Relaxed structures: GaAs0.75Sb0.25/AlAs0.75Sb0.25 on GaAs(001)

Each layer is strained to the substrate's lattice, and an alloy is one quasirandom cell.

A superlattice of the two layers (Al24As36Ga24Sb12), relaxed in r2SCAN:
96
Lattice="7.9917 0 0 0 7.9917 0 0 0 35.354" pbc="T T T"
Ga 0.059 3.964 0.563
Ga 0.016 0.041 0.699
Ga 3.918 3.892 0.692
Ga 3.988 0.075 0.825
As 1.948 3.951 2.108
As 1.96 0.04 2.173
As 6.038 0.055 2.194
Sb 6.029 3.965 2.176
Ga 1.925 5.979 3.49
Ga 1.964 2.007 3.62
Ga 6.104 6.092 3.639
Ga 6.024 1.927 3.769
As 0.054 1.989 5.14
As 3.942 1.985 5.091
As 0.073 6.006 5.081
Sb 3.96 6 5.075
Ga 0.088 4.007 6.53
Ga 0.107 7.982 6.541
Ga 3.885 0.083 6.601
Ga 3.905 3.905 6.589
As 1.983 0.01 8.082
Sb 6.004 0.012 8.085
As 1.984 3.986 8.079
Sb 6.005 3.984 8.089
Ga 1.987 1.986 9.515
Ga 2.001 6.006 9.506
Ga 6.006 2 9.717
Ga 5.988 5.992 9.695
As 0.06 1.986 11.019
As 3.941 1.987 11.025
As 0.053 6.008 11.02
As 3.941 6.006 11.024
Ga 0.113 3.983 12.399
Ga 3.882 4 12.423
Ga 0.023 0.016 12.461
Ga 3.98 7.989 12.478
As 1.989 0.008 13.895
As 6.01 0.021 13.891
As 1.984 3.982 13.944
Sb 6.006 3.992 13.897
Ga 1.932 6.021 15.307
Ga 5.986 1.917 15.44
Ga 2.004 1.961 15.362
Ga 6.094 6.094 15.383
As 0.025 1.956 16.807
As 3.969 1.943 16.854
As 0.04 6.04 16.854
Sb 3.986 6.029 16.87
Al 0.075 3.971 18.181
Al 0.017 0.034 18.316
Al 3.903 3.881 18.32
Al 3.99 0.096 18.456
As 1.956 0.043 19.804
As 6.044 0.057 19.821
As 1.942 3.95 19.756
Sb 6.032 3.963 19.808
Al 1.912 5.984 21.131
Al 1.961 2.004 21.266
Al 6.112 6.101 21.286
Al 6.022 1.916 21.418
As 3.937 1.985 22.738
As 0.074 6.006 22.743
Sb 3.955 6 22.732
As 0.055 1.988 22.795
Al 0.098 4.006 24.19
Al 0.115 7.982 24.205
Al 3.872 0.095 24.274
Al 3.89 3.894 24.26
As 1.975 0.011 25.772
Sb 6.006 0.008 25.763
As 1.975 3.985 25.768
Sb 6.007 3.986 25.764
Al 1.981 1.986 27.207
Al 1.995 6.006 27.194
Al 6.004 2 27.421
Al 5.987 5.99 27.407
As 0.065 1.983 28.725
As 3.929 1.983 28.725
As 0.061 6.009 28.727
As 3.926 6.009 28.725
Al 0.121 3.982 30.111
Al 3.864 3.999 30.123
Al 0.026 0.016 30.172
Al 3.967 7.989 30.185
As 1.987 0.014 31.62
As 6.003 0.024 31.589
Sb 5.997 3.983 31.616
As 1.984 3.976 31.675
Al 1.911 6.02 33.031
Al 2.008 1.962 33.102
Al 6.104 6.107 33.103
Al 5.978 1.896 33.174
As 0.02 1.954 34.527
As 3.97 1.939 34.592
As 0.034 6.041 34.589
Sb 3.984 6.026 34.599
